Relaxed structures: Cm InGa3N4(010) [wurtzite (11-20)] on Pnma SrCO3(001)

1 cell of InGa3N4(010) on 2 of SrCO3(001), with [001] along [100]; the film is strained by +4.2% and −4.2% in the plane and −0.1% along its normal. The learned potential PET-MAD placed the film on the substrate, for up to three pairs of terminations. DFT then relaxed up to 6 Å on each side of the interface, with the rest of the substrate held and the rest of the film rigid, and the same atoms of each slab alone.

The interface (20 C, 42 Ga, 14 In, 56 N, 60 O and 20 Sr atoms), relaxed in r2SCAN+rVV10:
212
Lattice="0 5.9142 0 -10.2148 0 0 0 0 56" pbc="T T F"
O -6.387 0.753 6.556
O -1.279 0.753 6.556
Sr -8.938 1.605 6.796
Sr -3.83 1.605 6.796
O -7.508 3.472 7.405
O -5.261 3.467 7.408
O -2.401 3.472 7.405
O -0.154 3.467 7.408
C -6.385 0.563 7.813
C -1.278 0.563 7.813
C -6.385 3.491 8.026
C -1.278 3.491 8.026
O -7.493 0.512 8.482
O -5.275 0.505 8.479
O -2.386 0.512 8.482
O -0.167 0.505 8.479
O -6.386 3.569 9.321
O -1.278 3.569 9.321
Sr -8.938 4.474 9.363
Sr -3.831 4.474 9.363
Sr -6.383 1.447 10.752
Sr -1.276 1.447 10.752
O -8.938 2.358 10.791
O -3.831 2.358 10.791
O -10.056 5.388 11.571
O -7.82 5.388 11.571
O -4.949 5.388 11.571
O -2.712 5.388 11.571
C -8.938 2.432 12.073
C -3.831 2.432 12.073
C -8.938 5.389 12.221
C -3.831 5.389 12.221
O -10.056 2.431 12.723
O -7.82 2.431 12.723
O -4.949 2.431 12.723
O -2.712 2.431 12.723
Sr -6.384 4.395 13.546
Sr -1.277 4.395 13.546
O -8.938 5.327 13.51
O -3.831 5.327 13.51
O -6.384 0.587 14.987
O -1.277 0.587 14.987
Sr -8.938 1.519 14.952
Sr -3.831 1.519 14.952
O -7.503 3.483 15.775
O -5.266 3.483 15.775
O -2.395 3.483 15.775
O -0.158 3.483 15.775
C -6.384 0.525 16.276
C -1.277 0.525 16.276
C -6.384 3.482 16.425
C -1.277 3.482 16.425
O -7.503 0.526 16.926
O -5.266 0.526 16.926
O -2.395 0.526 16.926
O -0.158 0.526 16.926
O -6.384 3.544 17.714
O -1.277 3.544 17.714
Sr -8.938 4.476 17.749
Sr -3.831 4.476 17.749
Sr -6.384 1.438 19.156
Sr -1.277 1.438 19.156
O -8.938 2.37 19.191
O -3.831 2.37 19.191
O -10.056 5.388 19.978
O -7.82 5.388 19.978
O -4.949 5.388 19.978
O -2.712 5.388 19.978
C -8.938 2.432 20.48
C -3.831 2.432 20.48
C -8.938 5.389 20.628
C -3.831 5.389 20.628
O -10.056 2.431 21.13
O -7.82 2.431 21.13
O -4.949 2.431 21.13
O -2.712 2.431 21.13
Sr -6.379 4.412 21.934
O -8.94 5.292 21.91
O -3.834 5.299 21.91
Sr -1.274 4.376 21.971
O -1.359 0.679 23.185
O -6.431 0.615 23.343
Sr -8.908 1.479 23.334
Sr -3.821 1.513 23.333
O -7.444 3.487 24.248
O -5.215 3.507 24.179
O -2.323 3.413 24.428
C -1.287 0.423 24.46
O -0.112 3.228 24.466
C -6.376 0.553 24.646
C -6.312 3.541 24.828
O -0.137 0.185 24.957
C -1.22 3.382 25.071
O -2.364 0.429 25.153
O -5.224 0.521 25.2
O -7.478 0.557 25.308
O -6.258 3.756 26.12
Sr -8.912 4.557 26.09
Sr -3.797 4.595 26.087
O -1.21 3.639 26.365
N -0.714 0.93 27.94
In -6.522 2.69 27.959
Ga -1.481 2.648 28.091
N -8.582 2.924 28.146
N -5.842 0.746 28.179
N -3.379 2.814 28.195
Ga -4.094 1.119 28.538
Ga -9.192 1.195 28.457
N -5.865 3.927 29.597
In -1.346 5.73 29.59
N -0.832 3.672 29.673
Ga -9.11 3.839 29.745
Ga -3.955 3.847 29.745
Ga -6.518 5.737 29.692
N -8.497 5.786 29.735
N -3.443 5.752 29.8
N -0.751 0.961 31.308
In -6.473 2.808 31.291
Ga -1.426 2.769 31.324
N -5.954 0.731 31.368
Ga -4.019 0.828 31.417
Ga -9.057 0.881 31.404
N -8.594 2.821 31.366
N -3.409 2.774 31.368
N -0.852 3.688 32.974
Ga -9.129 3.766 32.975
Ga -3.936 3.796 32.975
N -5.845 3.932 32.974
N -8.508 5.716 32.975
Ga -6.539 5.727 32.974
N -3.5 5.748 32.975
In -1.386 5.747 32.973
N -5.959 0.731 34.604
Ga -9.043 0.839 34.605
Ga -4.022 0.809 34.605
N -0.738 0.975 34.604
N -8.607 2.791 34.606
In -6.494 2.79 34.604
N -3.4 2.759 34.605
Ga -1.431 2.77 34.604
N -0.852 3.688 36.234
Ga -9.129 3.766 36.236
Ga -3.936 3.796 36.235
N -5.845 3.932 36.234
N -8.508 5.716 36.235
Ga -6.539 5.727 36.234
N -3.5 5.748 36.236
In -1.386 5.747 36.234
N -5.959 0.731 37.865
Ga -9.043 0.839 37.865
Ga -4.022 0.809 37.866
N -0.738 0.975 37.864
N -8.607 2.791 37.866
In -6.494 2.79 37.864
N -3.4 2.759 37.866
Ga -1.431 2.77 37.865
N -0.852 3.688 39.495
Ga -9.129 3.766 39.496
Ga -3.936 3.796 39.496
N -5.845 3.932 39.495
N -8.508 5.716 39.496
Ga -6.539 5.727 39.495
N -3.5 5.748 39.496
In -1.386 5.747 39.494
N -5.959 0.731 41.125
Ga -9.043 0.839 41.126
Ga -4.022 0.809 41.126
N -0.738 0.975 41.125
N -8.607 2.791 41.127
In -6.494 2.79 41.125
N -3.4 2.759 41.126
Ga -1.431 2.77 41.125
N -0.852 3.688 42.755
Ga -9.129 3.766 42.757
Ga -3.936 3.796 42.756
N -5.845 3.932 42.755
N -8.508 5.716 42.756
Ga -6.539 5.727 42.755
N -3.5 5.748 42.757
In -1.386 5.747 42.755
N -5.959 0.731 44.386
Ga -9.043 0.839 44.386
Ga -4.022 0.809 44.387
N -0.738 0.975 44.385
N -8.607 2.791 44.387
In -6.494 2.79 44.385
N -3.4 2.759 44.387
Ga -1.431 2.77 44.386
N -0.85 3.684 46.022
Ga -9.124 3.774 45.963
Ga -3.95 3.82 45.975
N -8.52 5.718 45.984
Ga -6.544 5.704 45.986
N -3.488 5.76 45.995
In -1.372 5.759 46.043
N -5.865 3.897 46.068
N -5.92 0.705 47.622
Ga -3.983 0.839 47.646
Ga -9.052 0.855 47.634
N -8.57 2.758 47.572
N -3.399 2.789 47.639
N -0.75 0.988 47.738
Ga -1.426 2.795 47.703
In -6.472 2.738 47.776
Ga -9.201 3.962 48.917
Ga -4.069 4.037 48.987
Ga -6.611 5.49 49.008
N -8.448 5.663 49.099
N -3.476 5.786 49.217
N -0.763 3.689 49.285
In -1.442 5.655 49.291
N -5.845 3.859 49.445

The strained slab of Cm InGa3N4(010) [wurtzite (11-20)] alone (42 Ga, 14 In and 56 N atoms), relaxed in r2SCAN+rVV10:
112
Lattice="0 5.9142 0 -10.2148 0 0 0 0 34.56" pbc="T T F"
N -0.737 0.903 6.508
In -6.546 2.722 6.635
N -5.888 0.75 6.691
N -8.584 2.824 6.758
Ga -1.508 2.533 6.945
N -3.349 2.698 6.872
Ga -4.108 0.997 7.05
Ga -9.179 1.077 6.978
N -5.863 3.948 8.213
In -1.367 5.695 8.178
N -0.814 3.662 8.338
Ga -9.092 3.795 8.32
Ga -3.954 3.81 8.327
N -8.511 5.739 8.334
Ga -6.54 5.753 8.261
N -3.464 5.709 8.393
N -5.961 0.726 9.946
N -0.762 0.941 9.893
In -6.483 2.802 9.905
Ga -4.022 0.81 9.997
Ga -9.063 0.863 9.984
Ga -1.44 2.746 9.97
N -8.598 2.801 9.975
N -3.418 2.757 9.983
N -0.857 3.685 11.574
Ga -9.134 3.764 11.575
Ga -3.941 3.794 11.575
N -5.851 3.929 11.574
N -8.513 5.713 11.575
Ga -6.544 5.724 11.574
N -3.505 5.746 11.575
In -1.392 5.745 11.573
N -5.965 0.728 13.204
Ga -9.048 0.837 13.205
Ga -4.027 0.806 13.206
N -0.743 0.972 13.204
N -8.612 2.789 13.206
In -6.499 2.787 13.204
N -3.406 2.756 13.205
Ga -1.437 2.767 13.204
N -0.857 3.685 14.835
Ga -9.134 3.764 14.836
Ga -3.941 3.794 14.835
N -5.851 3.929 14.834
N -8.513 5.713 14.835
Ga -6.544 5.724 14.835
N -3.505 5.746 14.836
In -1.392 5.745 14.834
N -5.965 0.728 16.465
Ga -9.048 0.837 16.465
Ga -4.027 0.806 16.466
N -0.743 0.972 16.465
N -8.612 2.789 16.466
In -6.499 2.787 16.464
N -3.406 2.756 16.466
Ga -1.437 2.767 16.465
N -0.857 3.685 18.095
Ga -9.134 3.764 18.096
Ga -3.941 3.794 18.096
N -5.851 3.929 18.095
N -8.513 5.713 18.096
Ga -6.544 5.724 18.095
N -3.505 5.746 18.096
In -1.392 5.745 18.095
N -5.965 0.728 19.725
Ga -9.048 0.837 19.726
Ga -4.027 0.806 19.726
N -0.743 0.972 19.725
N -8.612 2.789 19.727
In -6.499 2.787 19.725
N -3.406 2.756 19.726
Ga -1.437 2.767 19.725
N -0.857 3.685 21.356
Ga -9.134 3.764 21.357
Ga -3.941 3.794 21.356
N -5.851 3.929 21.355
N -8.513 5.713 21.356
Ga -6.544 5.724 21.356
N -3.505 5.746 21.357
In -1.392 5.745 21.355
N -5.965 0.728 22.986
Ga -9.048 0.837 22.986
Ga -4.027 0.806 22.987
N -0.743 0.972 22.986
N -8.612 2.789 22.987
In -6.499 2.787 22.985
N -3.406 2.756 22.987
Ga -1.437 2.767 22.986
N -0.856 3.682 24.622
Ga -9.129 3.771 24.564
Ga -3.955 3.817 24.575
N -8.525 5.715 24.584
Ga -6.549 5.701 24.586
N -3.494 5.758 24.595
In -1.377 5.757 24.643
N -5.87 3.894 24.668
N -5.925 0.703 26.223
Ga -3.989 0.836 26.246
Ga -9.057 0.852 26.234
N -8.575 2.756 26.172
N -3.404 2.786 26.239
N -0.755 0.985 26.338
Ga -1.431 2.792 26.303
In -6.478 2.735 26.377
Ga -9.206 3.959 27.517
Ga -4.074 4.034 27.587
Ga -6.616 5.487 27.608
N -8.453 5.66 27.699
N -3.481 5.784 27.817
N -0.768 3.686 27.885
In -1.447 5.652 27.891
N -5.85 3.856 28.045
